Relaxed point defects in ScSe2 (C2/m)

Each is one defect in a periodic cell, named by the atoms that it adds and removes. Nearby atoms may have rearranged, and its site needn't be the most stable one. Unless it was free, the lattice is the bulk crystal's, which may come from another functional.

One interstitial Co atom (CoSc16Se32, charge +3), relaxed in r2SCAN:
49
Lattice="0.9087 7.7821 -5.2898 0.9087 -7.7821 -5.2898 -14.2571 0 -0.035" pbc="T T T"
Sc -10.097 -0.072 -9.499
Se -4.942 0.127 -9.403
Se -8.237 -2.006 -9.181
Se -1.139 -0.024 -9.091
Se -8.048 1.948 -9.102
Co -5.764 1.95 -7.957
Se -10.384 -3.89 -6.8
Se -10.393 -0.026 -6.823
Se -3.48 1.951 -6.81
Se -10.389 3.922 -6.823
Se -3.292 -2.003 -6.73
Sc -8.555 -5.831 -6.545
Sc -8.546 -1.98 -6.513
Se -6.584 0.118 -6.521
Se -6.586 3.774 -6.514
Sc -8.537 5.879 -6.514
Se 0.582 -5.83 -6.353
Sc -1.326 -3.888 -6.383
Se 0.522 -1.914 -6.413
Sc -1.431 -0.068 -6.416
Sc -8.648 1.946 -6.444
Se 0.367 1.952 -6.434
Sc -1.431 3.971 -6.416
Se 0.522 5.82 -6.412
Se -6.621 -3.92 -6.343
Se -5.815 0.038 -4.283
Se -13.019 1.947 -4.266
Se -5.817 3.85 -4.275
Se -12.805 -5.836 -4.186
Sc -3.785 -5.829 -4.177
Sc -11.004 -3.817 -4.208
Se -12.958 -1.97 -4.211
Sc -11.111 0.004 -4.241
Sc -11.109 3.89 -4.244
Se -12.959 5.861 -4.211
Se -5.852 -4.002 -4.106
Sc -3.893 -1.903 -4.109
Sc -3.881 1.949 -4.076
Sc -3.902 5.802 -4.108
Se -9.146 -1.88 -3.891
Se -9.203 1.947 -3.884
Se -2.042 -3.855 -3.802
Se -2.053 0.007 -3.825
Se -2.055 3.895 -3.827
Se -11.29 0.004 -1.509
Se -4.2 -1.877 -1.44
Se -4.144 1.952 -1.448
Se -7.528 0.049 -1.062
Sc -2.236 0.009 -1.09

One interstitial Co atom (CoSc16Se32, charge +1, atomic moments summing to 2 μB), loosely relaxed in r2SCAN:
49
Lattice="0.9087 7.7821 -5.2898 0.9087 -7.7821 -5.2898 -14.2571 0 -0.035" pbc="T T T"
Sc -10.114 -0.036 -9.537
Se -4.945 0.026 -9.45
Se -8.247 -1.976 -9.207
Se -8.169 1.943 -9.194
Se -1.152 -0.008 -9.071
Co -5.788 1.95 -7.953
Se -10.372 -3.883 -6.833
Se -10.376 0.003 -6.844
Se -10.375 3.907 -6.842
Se -3.279 -1.956 -6.706
Se -3.356 1.957 -6.721
Sc -8.508 -5.825 -6.56
Sc -8.511 -1.946 -6.521
Se -6.59 0.04 -6.451
Sc -8.534 1.958 -6.511
Se -6.585 3.877 -6.462
Sc -8.508 5.86 -6.522
Se 0.526 -5.816 -6.391
Se -6.618 -3.884 -6.421
Sc -1.367 -3.872 -6.359
Se 0.502 -1.912 -6.405
Sc -1.413 -0.002 -6.375
Se 0.447 1.966 -6.411
Sc -1.413 3.934 -6.375
Se 0.501 5.846 -6.405
Sc -11.068 -0.011 -4.265
Sc -11.067 3.874 -4.266
Se -12.883 -5.85 -4.214
Sc -11.023 -3.881 -4.248
Se -5.848 -3.927 -4.171
Se -12.939 -1.971 -4.218
Se -5.816 0.003 -4.202
Se -12.961 1.932 -4.234
Se -5.822 3.878 -4.21
Se -12.937 5.834 -4.218
Sc -3.898 -5.842 -4.115
Sc -3.927 -1.939 -4.102
Sc -3.926 1.942 -4.067
Sc -3.931 5.822 -4.101
Se -9.157 -1.928 -3.917
Se -9.176 1.939 -3.922
Se -2.059 -3.886 -3.779
Se -2.065 -0.002 -3.79
Se -2.066 3.893 -3.79
Se -11.279 0.007 -1.543
Se -4.188 -1.907 -1.416
Se -4.169 1.961 -1.413
Se -7.522 0.02 -1.123
Sc -2.277 0.023 -1.068

One interstitial Co atom (CoSc16Se32, charge +2, atomic moments summing to 2.8 μB), relaxed in r2SCAN:
49
Lattice="0.9087 7.7821 -5.2898 0.9087 -7.7821 -5.2898 -14.2571 0 -0.035" pbc="T T T"
Sc -10.132 -0.032 -9.526
Se -4.899 0.069 -9.471
Se -8.257 -1.974 -9.188
Se -1.116 -0.03 -9.078
Se -8.162 1.947 -9.15
Co -5.765 1.949 -7.956
Se -10.385 -3.892 -6.819
Se -10.415 -0.025 -6.832
Se -3.366 1.952 -6.768
Se -10.413 3.928 -6.832
Se -3.27 -1.97 -6.728
Sc -8.537 -5.828 -6.538
Sc -8.54 -1.964 -6.51
Sc -8.676 1.953 -6.473
Sc -8.534 5.872 -6.509
Se 0.545 -5.828 -6.396
Se -6.623 -3.894 -6.393
Sc -1.343 -3.886 -6.379
Se 0.517 -1.923 -6.411
Sc -1.396 -0.024 -6.386
Se -6.626 0.077 -6.449
Se 0.448 1.954 -6.411
Se -6.628 3.83 -6.439
Sc -1.397 3.931 -6.385
Se 0.517 5.831 -6.411
Se -12.885 -5.837 -4.213
Sc -3.76 -5.836 -4.153
Se -5.811 -3.961 -4.173
Sc -11.041 -3.859 -4.236
Se -12.954 -1.96 -4.213
Sc -11.094 0.003 -4.242
Se -5.813 0.011 -4.229
Se -12.982 1.946 -4.228
Sc -11.094 3.89 -4.243
Se -5.817 3.873 -4.219
Se -12.954 5.85 -4.212
Sc -3.896 -1.92 -4.116
Sc -3.899 1.945 -4.088
Sc -3.903 5.808 -4.117
Se -9.167 -1.913 -3.899
Se -9.18 1.948 -3.896
Se -2.021 -3.858 -3.789
Se -2.052 0.009 -3.802
Se -2.053 3.886 -3.802
Se -11.292 0.012 -1.528
Se -4.179 -1.908 -1.439
Se -4.165 1.951 -1.442
Se -7.529 0.025 -1.112
Sc -2.252 0.01 -1.087
